Relaxed surfaces of LaNiGa2 (Cmcm)

Miller indices refer to the conventional cell with roughly a = 4.1 Å, b = 11.2 Å, c = 6.8 Å. A slab's termination, or an adsorbate's site, needn't be the most stable one. Unless it was free, the lattice is the bulk crystal's, which may come from another functional.

A (010) slab with O added as an adsorbate (16 Ga, 8 La, 8 Ni and 1 O atoms), relaxed in RPBE with the first 18 atoms held:
33
Lattice="4.1419 6.9609 0 -4.1419 6.9609 0 0 0 25.5596" pbc="T T F"
La 0 5.221 6.856
La 0 12.182 6.856
Ga -2.071 7.39 7.778
Ga 2.071 7.39 7.778
Ga -2.071 10.012 7.778
Ga 2.071 10.012 7.778
Ni 0 1.74 8.413
Ni 0 8.701 8.413
Ni -2.071 5.221 9.135
Ni 2.071 5.221 9.135
Ga 0 3.873 9.756
Ga 0 6.568 9.756
Ga 0 10.834 9.756
Ga 0 13.529 9.756
La -2.071 8.701 10.904
La 2.071 8.701 10.904
La -2.071 5.221 12.155
La 2.071 5.221 12.155
Ga 0.006 0.406 13.403
Ga 0.007 3.073 13.4
Ga -0.006 7.367 13.403
Ga -0.007 10.034 13.4
Ni -2.071 8.701 13.884
Ni 2.071 8.701 13.995
Ni 0 5.22 14.677
Ni 0 12.181 14.677
Ga -2.071 3.95 15.121
Ga 2.071 6.493 15.131
Ga 2.071 3.836 15.328
Ga -2.071 6.607 15.326
La -0.233 1.747 16.609
La 0.233 8.708 16.609
O 2.071 8.727 17.737

A (010) slab (16 Ga, 8 La and 8 Ni atoms), relaxed in RPBE with the first 18 atoms held:
32
Lattice="4.1419 6.9609 0 -4.1419 6.9609 0 0 0 25.5596" pbc="T T F"
La 0 5.221 6.856
La 0 12.182 6.856
Ga -2.071 7.39 7.778
Ga 2.071 7.39 7.778
Ga -2.071 10.012 7.778
Ga 2.071 10.012 7.778
Ni 0 1.74 8.413
Ni 0 8.701 8.413
Ni -2.071 5.221 9.135
Ni 2.071 5.221 9.135
Ga 0 3.873 9.756
Ga 0 6.568 9.756
Ga 0 10.834 9.756
Ga 0 13.529 9.756
La -2.071 8.701 10.904
La 2.071 8.701 10.904
La -2.071 5.221 12.155
La 2.071 5.221 12.155
Ga 0 0.394 13.306
Ga 0 3.086 13.306
Ga 0 7.355 13.306
Ga 0 10.047 13.306
Ni -2.071 8.701 13.94
Ni 2.071 8.701 13.94
Ni 0 5.221 14.641
Ni 0 12.182 14.641
Ga -2.071 3.911 15.289
Ga 2.071 3.91 15.291
Ga -2.071 6.531 15.291
Ga 2.071 6.531 15.289
La -0.001 1.74 16.212
La 0.001 8.701 16.212
